Relaxed structures: R-3m Sr3V2O8(0001) on Pm-3m KZnF3(100)

3 cells of Sr3V2O8(0001) on 5 of KZnF3(100), with [1-210] along [011]; the film is strained by +2.3% and −1.6% in the plane and +0.1% along its normal. The learned potential PET-MAD placed the film on the substrate, for up to three pairs of terminations. DFT then relaxed up to 6 Å on each side of the interface, with the rest of the substrate held and the rest of the film rigid, and the same atoms of each slab alone.

The interface (75 F, 25 K, 72 O, 27 Sr, 18 V and 25 Zn atoms), relaxed in r2SCAN+rVV10:
242
Lattice="4.0344 4.0344 0 -12.1032 8.0688 0 0 0 51.84" pbc="T T F"
F -2.022 2.016 6.652
F 2.012 2.016 6.652
F -6.057 6.05 6.652
F -2.022 6.05 6.652
F -6.057 10.085 6.652
K -4.037 4.032 6.82
K -0.003 4.032 6.82
K 4.032 4.032 6.82
K -8.072 8.067 6.82
K -4.037 8.067 6.82
Zn -2.021 2.017 8.645
Zn 2.014 2.017 8.645
Zn -6.055 6.051 8.645
Zn -2.021 6.051 8.645
Zn -6.055 10.085 8.645
F -0.003 2.014 8.688
F -2.021 4.034 8.688
F 2.014 4.034 8.688
F -8.072 6.049 8.688
F -4.037 6.049 8.688
F -0.003 6.049 8.688
F -10.089 8.069 8.688
F -6.055 8.069 8.688
F -2.021 8.069 8.688
F -8.072 10.083 8.688
F -2.018 2.016 10.674
F 2.016 2.016 10.674
K -4.036 4.03 10.71
K -0.002 4.03 10.71
F -6.053 6.05 10.674
F -2.018 6.05 10.674
K -8.07 8.065 10.71
K -4.036 8.065 10.71
F -6.053 10.085 10.674
K -8.07 12.099 10.71
Zn -2.017 2.017 12.69
F 0 2.017 12.69
Zn 2.017 2.017 12.69
F -6.052 4.034 12.69
F -2.017 4.034 12.69
F 2.017 4.034 12.69
F -8.069 6.052 12.69
Zn -6.052 6.052 12.69
F -4.034 6.052 12.69
Zn -2.017 6.052 12.69
F 0 6.052 12.69
F -10.086 8.069 12.69
F -6.052 8.069 12.69
F -8.069 10.086 12.69
Zn -6.052 10.086 12.69
K 0 0 14.707
F -2.017 2.017 14.707
F 2.017 2.017 14.707
K -4.034 4.034 14.707
K 0 4.034 14.707
F -6.052 6.052 14.707
F -2.017 6.052 14.707
K -8.069 8.069 14.707
K -4.034 8.069 14.707
F -6.052 10.086 14.707
Zn -2.017 2.017 16.725
F 0 2.017 16.725
Zn 2.017 2.017 16.725
F -6.052 4.034 16.725
F -2.017 4.034 16.725
F 2.017 4.034 16.725
F -8.069 6.052 16.725
Zn -6.052 6.052 16.725
F -4.034 6.052 16.725
Zn -2.017 6.052 16.725
F 0 6.052 16.725
F -10.086 8.069 16.725
F -6.052 8.069 16.725
F -8.069 10.086 16.725
Zn -6.052 10.086 16.725
K 0 0 18.742
F -2.017 2.017 18.742
F 2.017 2.017 18.742
K -4.034 4.034 18.742
K 0 4.034 18.742
F -6.052 6.052 18.742
F -2.017 6.052 18.742
K -8.069 8.069 18.742
K -4.034 8.069 18.742
F -6.052 10.086 18.742
Zn -2.037 1.997 20.657
F -0.001 1.986 20.679
F -2.051 4.032 20.694
F 2 4.003 20.736
F -6.049 4.054 20.831
Zn -2.037 6.05 20.782
F -0.032 6.039 20.754
F -8.04 6.082 20.785
Zn -6.038 6.082 20.792
F -4.046 6.079 20.759
F -10.064 8.058 20.765
F -6.022 8.102 20.775
Zn -10.092 10.067 20.78
F -8.053 10.088 20.822
Zn -6.025 10.102 20.8
F -1.958 2.014 22.581
K -0.09 3.945 22.634
F 1.893 1.976 22.805
K -4.088 4.058 22.773
F -2.087 5.923 22.806
K -7.973 8.144 22.772
K -3.971 8.172 22.782
K -8.055 12.032 22.762
F -6.022 6.185 22.868
F -5.961 10.122 22.884
Zn -2.202 1.806 24.439
F -0.056 5.952 24.495
F 1.777 3.937 24.612
F -5.923 4.099 24.711
F -3.901 6.441 24.737
F -9.685 8.193 24.698
F -0.236 1.844 24.769
F -2.07 3.8 24.792
F -8.078 10.278 24.782
Zn 1.84 2.03 24.911
Zn -1.972 5.896 24.886
Zn -5.857 6.123 24.914
F -7.978 5.917 25.035
F -6.228 8.202 24.987
Zn -5.98 10.288 24.965
Sr -3.358 8.079 26.721
Sr -8.054 8.836 26.76
O 1.58 1.657 26.943
Sr -1.152 2.79 26.92
O -5.313 5.761 26.904
O -1.885 5.945 26.87
O -6.412 10.923 26.934
O 0.482 4.563 27.397
O 3.288 4.225 27.45
O -3.467 3.229 27.725
V -11.2 8.264 27.668
O -5.664 8.37 27.678
O -7.727 6.593 27.802
V -0.433 5.905 27.877
V -6.066 6.772 28.07
O -2.862 7.729 29.116
O -0.844 2.544 29.198
Sr 1.739 3.264 29.234
O -8.051 9.484 29.159
O -10.82 8.273 29.34
Sr -3.482 5.023 29.393
Sr -5.365 10.107 29.423
O -0.865 5.617 29.5
O -5.582 6.459 29.654
V -1.256 2.519 30.826
V -2.736 7.898 30.799
V -8.178 9.238 30.831
O -2.571 3.523 31.259
O 2.438 4.928 31.29
O -8.502 7.624 31.303
O -5.219 4.326 31.371
O -3.97 8.953 31.354
O -9.416 10.241 31.404
O -3.081 6.357 31.486
O -6.677 9.725 31.501
O 0.175 3.089 31.55
Sr -0.451 5.672 31.968
Sr -5.83 7.017 31.968
Sr -11.209 8.362 31.968
Sr 1.774 3.434 33.381
Sr -3.605 4.779 33.381
Sr -8.984 6.124 33.381
O -0.228 1.43 33.968
O -2.924 2.103 33.992
O -0.911 4.088 33.991
O -6.29 5.433 33.991
O -1.573 6.81 33.968
O -4.269 7.482 33.992
O -6.952 8.154 33.968
O -9.648 8.826 33.992
O -7.635 10.812 33.991
V -1.364 2.539 34.574
V -2.709 7.919 34.574
V -8.088 9.264 34.574
O 1.765 3.458 35.79
O -3.615 4.802 35.79
O -8.994 6.147 35.79
Sr -0.459 5.676 36.032
Sr -5.838 7.02 36.032
Sr -11.217 8.365 36.032
O -1.339 2.507 36.273
O -2.684 7.886 36.273
O -8.063 9.231 36.273
V 1.791 3.429 37.49
V -3.588 4.774 37.49
V -8.968 6.119 37.49
O 1.339 1.882 38.077
O -4.04 3.227 38.077
O 3.351 3.867 38.071
O 0.653 4.536 38.096
O -2.028 5.212 38.071
O -4.726 5.881 38.096
O -7.408 6.557 38.071
O -10.105 7.226 38.096
O -5.385 8.606 38.077
Sr -1.347 2.534 38.683
Sr -2.692 7.914 38.683
Sr -8.072 9.258 38.683
Sr -0.467 5.675 40.096
Sr -5.846 7.02 40.096
Sr -11.226 8.365 40.096
O 2.26 4.921 40.566
O -3.12 6.266 40.566
O -8.499 7.611 40.566
O 0.162 3.09 40.747
O -2.569 3.531 40.702
O -5.218 4.435 40.747
O -3.914 8.91 40.702
O -6.562 9.814 40.747
O -9.293 10.255 40.702
V 1.773 3.423 41.229
V -3.607 4.768 41.229
V -8.986 6.113 41.229
O -0.585 6.007 42.513
O -5.964 7.351 42.513
O -11.344 8.696 42.513
Sr -1.392 2.271 42.771
Sr -2.737 7.65 42.771
Sr -8.116 8.995 42.771
O 1.911 3.643 42.905
O -3.469 4.987 42.905
O -8.848 6.332 42.905
V -0.507 5.621 44.175
V -5.886 6.966 44.175
V -11.265 8.311 44.175
O -0.583 3.944 44.507
O -5.963 5.289 44.507
O -7.307 10.668 44.507
O -3.086 2.232 44.797
O -4.431 7.611 44.797
O -9.81 8.956 44.797
O -0.461 1.016 44.945
O -1.806 6.395 44.945
O -7.186 7.74 44.945
Sr 1.751 3.336 45.179
Sr -3.628 4.68 45.179
Sr -9.008 6.025 45.179

The strained slab of R-3m Sr3V2O8(0001) alone (72 O, 27 Sr and 18 V atoms), relaxed in r2SCAN+rVV10:
117
Lattice="4.0344 4.0344 0 -12.1032 8.0688 0 0 0 32" pbc="T T F"
Sr -1.327 2.63 6.862
Sr -2.672 8.01 6.862
Sr -8.052 9.354 6.862
O 0.892 4.958 7.067
O -4.487 6.303 7.067
O -9.867 7.648 7.067
O 3.517 3.737 7.219
O -1.862 5.081 7.219
O -7.241 6.426 7.219
O 1.011 2.026 7.518
O -4.368 3.371 7.518
O -5.713 8.75 7.518
V -0.407 5.726 7.847
V -5.787 7.071 7.847
V -11.166 8.416 7.847
O -1.484 2.33 9.128
O -2.829 7.709 9.128
O -8.208 9.054 9.128
Sr 1.827 3.697 9.271
Sr -3.552 5.042 9.271
Sr -8.931 6.387 9.271
O -0.333 5.335 9.511
O -5.713 6.68 9.511
O -11.092 8.025 9.511
V -1.343 2.549 10.805
V -2.688 7.928 10.805
V -8.068 9.273 10.805
O 0.272 2.865 11.283
O -2.371 3.798 11.33
O -5.107 4.21 11.283
O -3.716 9.177 11.33
O -6.452 9.589 11.283
O -9.095 10.522 11.33
O 2.19 5.088 11.463
O -3.189 6.432 11.463
O -8.568 7.777 11.463
Sr -0.45 5.674 11.936
Sr -5.83 7.019 11.936
Sr -11.209 8.363 11.936
Sr 1.774 3.436 13.349
Sr -3.605 4.78 13.349
Sr -8.984 6.125 13.349
O -0.227 1.432 13.936
O -1.572 6.811 13.936
O -6.951 8.156 13.936
O -2.923 2.104 13.961
O -0.91 4.09 13.959
O -6.29 5.435 13.959
O -4.268 7.483 13.961
O -9.647 8.828 13.961
O -7.634 10.814 13.959
V -1.363 2.541 14.542
V -2.708 7.92 14.542
V -8.087 9.265 14.542
O 1.765 3.459 15.758
O -3.614 4.804 15.758
O -8.993 6.149 15.758
Sr -0.458 5.677 16
Sr -5.838 7.022 16
Sr -11.217 8.367 16
O -1.339 2.509 16.242
O -2.683 7.888 16.242
O -8.063 9.233 16.242
V 1.791 3.43 17.458
V -3.588 4.775 17.458
V -8.967 6.12 17.458
O 1.339 1.884 18.045
O -4.04 3.228 18.045
O 3.351 3.869 18.039
O -2.028 5.214 18.039
O -7.407 6.559 18.039
O -5.385 8.608 18.045
O 0.654 4.538 18.064
O -4.725 5.883 18.064
O -10.105 7.227 18.064
Sr -1.347 2.536 18.651
Sr -2.692 7.915 18.651
Sr -8.071 9.26 18.651
Sr -0.467 5.677 20.064
Sr -5.846 7.022 20.064
Sr -11.225 8.367 20.064
O 2.26 4.923 20.534
O -3.119 6.268 20.534
O -8.498 7.612 20.534
O 0.162 3.092 20.715
O -2.568 3.532 20.67
O -5.217 4.436 20.715
O -3.913 8.911 20.67
O -6.562 9.816 20.715
O -9.293 10.256 20.67
V 1.773 3.425 21.198
V -3.606 4.77 21.198
V -8.985 6.114 21.198
O -0.585 6.008 22.481
O -5.964 7.353 22.481
O -11.343 8.698 22.481
Sr -1.392 2.272 22.739
Sr -2.736 7.651 22.739
Sr -8.116 8.996 22.739
O 1.911 3.644 22.873
O -3.468 4.989 22.873
O -8.847 6.334 22.873
V -0.506 5.622 24.144
V -5.885 6.967 24.144
V -11.265 8.312 24.144
O -0.583 3.946 24.476
O -5.962 5.29 24.476
O -7.307 10.669 24.476
O -3.085 2.233 24.765
O -4.43 7.613 24.765
O -9.809 8.957 24.765
O -0.461 1.017 24.914
O -1.806 6.397 24.914
O -7.185 7.741 24.914
Sr 1.751 3.337 25.148
Sr -3.628 4.682 25.148
Sr -9.007 6.027 25.148

The interface (75 F, 25 K, 72 O, 27 Sr, 18 V and 25 Zn atoms), relaxed in r2SCAN+rVV10:
242
Lattice="4.0344 4.0344 0 -12.1032 8.0688 0 0 0 51.84" pbc="T T F"
F -0.007 2.02 6.585
F -2.027 4.033 6.582
F 2.008 4.033 6.582
F -8.075 6.055 6.585
F -4.041 6.055 6.585
F -0.007 6.055 6.585
F -10.095 8.067 6.582
F -6.061 8.067 6.582
F -2.027 8.067 6.582
F -8.075 10.089 6.585
Zn -2.025 2.018 6.65
Zn 2.01 2.018 6.65
Zn -6.059 6.052 6.65
Zn -2.025 6.052 6.65
Zn -6.059 10.087 6.65
F -2.021 2.017 8.637
F 2.013 2.017 8.637
K -4.04 4.034 8.569
K -0.005 4.034 8.569
K 4.029 4.034 8.569
F -6.055 6.051 8.637
F -2.021 6.051 8.637
K -8.074 8.068 8.569
K -4.039 8.068 8.569
F -6.055 10.085 8.637
F -0.004 2.017 10.647
F -2.022 4.036 10.649
F 2.013 4.036 10.649
F -8.073 6.051 10.647
F -4.038 6.051 10.647
F -0.004 6.051 10.647
F -10.091 8.071 10.649
F -6.056 8.071 10.649
F -2.022 8.071 10.649
F -8.073 10.085 10.647
Zn -2.021 2.019 10.652
Zn 2.013 2.019 10.652
Zn -6.055 6.053 10.652
Zn -2.021 6.053 10.652
Zn -6.055 10.088 10.652
K 0 0 12.662
F -2.017 2.017 12.662
F 2.017 2.017 12.662
K -4.034 4.034 12.662
K 0 4.034 12.662
F -6.052 6.052 12.662
F -2.017 6.052 12.662
K -8.069 8.069 12.662
K -4.034 8.069 12.662
F -6.052 10.086 12.662
Zn -2.017 2.017 14.679
F 0 2.017 14.679
Zn 2.017 2.017 14.679
F -6.052 4.034 14.679
F -2.017 4.034 14.679
F 2.017 4.034 14.679
F -8.069 6.052 14.679
Zn -6.052 6.052 14.679
F -4.034 6.052 14.679
Zn -2.017 6.052 14.679
F 0 6.052 14.679
F -10.086 8.069 14.679
F -6.052 8.069 14.679
F -8.069 10.086 14.679
Zn -6.052 10.086 14.679
K 0 0 16.697
F -2.017 2.017 16.697
F 2.017 2.017 16.697
K -4.034 4.034 16.697
K 0 4.034 16.697
F -6.052 6.052 16.697
F -2.017 6.052 16.697
K -8.069 8.069 16.697
K -4.034 8.069 16.697
F -6.052 10.086 16.697
Zn -2.017 2.017 18.714
F 0 2.017 18.714
Zn 2.017 2.017 18.714
F -6.052 4.034 18.714
F -2.017 4.034 18.714
F 2.017 4.034 18.714
F -8.069 6.052 18.714
Zn -6.052 6.052 18.714
F -4.034 6.052 18.714
Zn -2.017 6.052 18.714
F 0 6.052 18.714
F -10.086 8.069 18.714
F -6.052 8.069 18.714
F -8.069 10.086 18.714
Zn -6.052 10.086 18.714
F -2.101 1.972 20.743
F 2.029 2.083 20.724
K -4.064 3.996 20.691
K -0.052 3.983 20.726
K 3.993 4.014 20.668
F -1.925 6.036 20.733
F -6.114 6.119 20.722
K -8.029 8.12 20.7
K -3.977 8.111 20.683
F -5.982 10.034 20.726
F -4.015 5.993 22.377
F -10.213 8.081 22.416
Zn -2.144 1.909 22.738
F -0.108 1.9 22.72
Zn -5.905 6.193 22.741
Zn -5.913 10.227 22.749
F -2.163 3.93 22.819
F 1.906 3.91 22.766
F -6.087 4.1 22.777
F -0.136 5.904 22.842
Zn -2.124 6.036 22.787
F -7.877 6.428 22.832
F -5.667 8.259 22.833
Zn -10.063 9.982 22.763
F -7.997 9.998 22.79
K 3.892 3.909 24.54
K -0.217 3.656 24.577
K -4.265 3.793 24.723
F -5.523 6.263 24.728
K -3.77 8.72 24.732
F -10.098 9.741 24.738
F -5.84 10.593 24.746
F -2.219 1.765 24.755
F -2.455 6.109 24.761
K -7.235 8.352 24.956
Sr -4.013 6.293 26.836
Sr -9.834 8.122 26.833
Sr 1.245 5.293 27.041
O -6.15 4.612 27.147
O -0.609 3.326 27.203
O -7.568 6.995 27.174
O -7.632 9.87 27.196
O -0.302 0.416 27.278
O -3.3 3.854 27.337
O -4.823 8.565 27.52
O 1.861 2.417 27.707
O -1.36 5.885 27.653
V -7.448 5.451 27.88
V -1.756 4.271 28.004
V -8.653 10.969 28
O -4.07 6.158 29.211
O -9.409 7.907 29.19
O 1.551 5.09 29.286
Sr -6.704 8.535 29.3
Sr -5.031 3.637 29.387
Sr 0.137 1.922 29.471
O -7.093 5.569 29.554
O -1.675 3.894 29.661
O -8.248 10.976 29.652
V -4.104 6.444 30.883
V -9.547 7.762 30.876
V 1.258 5.094 30.95
O -5.341 7.511 31.345
O 0.024 6.185 31.381
O -2.589 7.047 31.415
O -5.884 10.206 31.395
O 0.862 3.51 31.467
O -8.017 8.215 31.506
O -10.718 8.859 31.457
O -1.284 1.54 31.622
O -4.423 4.904 31.565
Sr -1.871 4.204 32.047
Sr -7.251 5.549 32.047
Sr -8.595 10.928 32.047
Sr 0.353 1.966 33.46
Sr -0.991 7.345 33.46
Sr -6.37 8.69 33.46
O 2.386 3.997 34.047
O -2.993 5.341 34.047
O -8.373 6.686 34.047
O -2.331 2.62 34.07
O -0.31 4.669 34.071
O -5.689 6.014 34.071
O -3.676 8 34.07
O -9.055 9.344 34.07
O -7.034 11.393 34.071
V 1.25 5.106 34.653
V -4.129 6.451 34.653
V -9.508 7.795 34.653
O 0.344 1.989 35.869
O -1.001 7.369 35.869
O -6.38 8.713 35.869
Sr -1.879 4.207 36.111
Sr -7.258 5.552 36.111
Sr -8.603 10.931 36.111
O 1.275 5.073 36.352
O -4.104 6.418 36.352
O -9.483 7.763 36.352
V 0.37 1.961 37.569
V -0.974 7.34 37.569
V -6.354 8.685 37.569
O 1.93 2.399 38.15
O -3.449 3.744 38.15
O -4.794 9.123 38.15
O -0.082 0.414 38.156
O -0.767 3.068 38.175
O -6.146 4.413 38.175
O -1.427 5.793 38.156
O -6.806 7.138 38.156
O -7.491 9.792 38.175
Sr 1.266 5.101 38.762
Sr -4.113 6.446 38.762
Sr -9.492 7.79 38.762
Sr -1.888 4.207 40.175
Sr -7.267 5.552 40.175
Sr -8.612 10.931 40.175
O 0.839 3.453 40.645
O -4.54 4.798 40.645
O -5.885 10.177 40.645
O -1.259 1.622 40.826
O 0.045 6.097 40.781
O -2.604 7.001 40.826
O -5.334 7.442 40.781
O -7.983 8.346 40.826
O -10.713 8.787 40.781
V 0.352 1.955 41.308
V -0.993 7.334 41.308
V -6.372 8.679 41.308
O -2.006 4.539 42.592
O -7.385 5.883 42.592
O -8.73 11.263 42.592
Sr 1.222 4.837 42.849
Sr -4.157 6.182 42.849
Sr -9.537 7.527 42.849
O 0.49 2.175 42.984
O -4.889 3.519 42.984
O -6.234 8.899 42.984
V -1.927 4.153 44.255
V -7.306 5.498 44.255
V -8.651 10.877 44.255
O -2.004 2.476 44.586
O -3.349 7.855 44.586
O -8.728 9.2 44.586
O -0.472 4.798 44.876
O -5.851 6.143 44.876
O -11.23 7.488 44.876
O 2.153 3.582 45.024
O -3.227 4.927 45.024
O -8.606 6.272 45.024
Sr 0.33 1.867 45.258
Sr -1.015 7.247 45.258
Sr -6.394 8.591 45.258
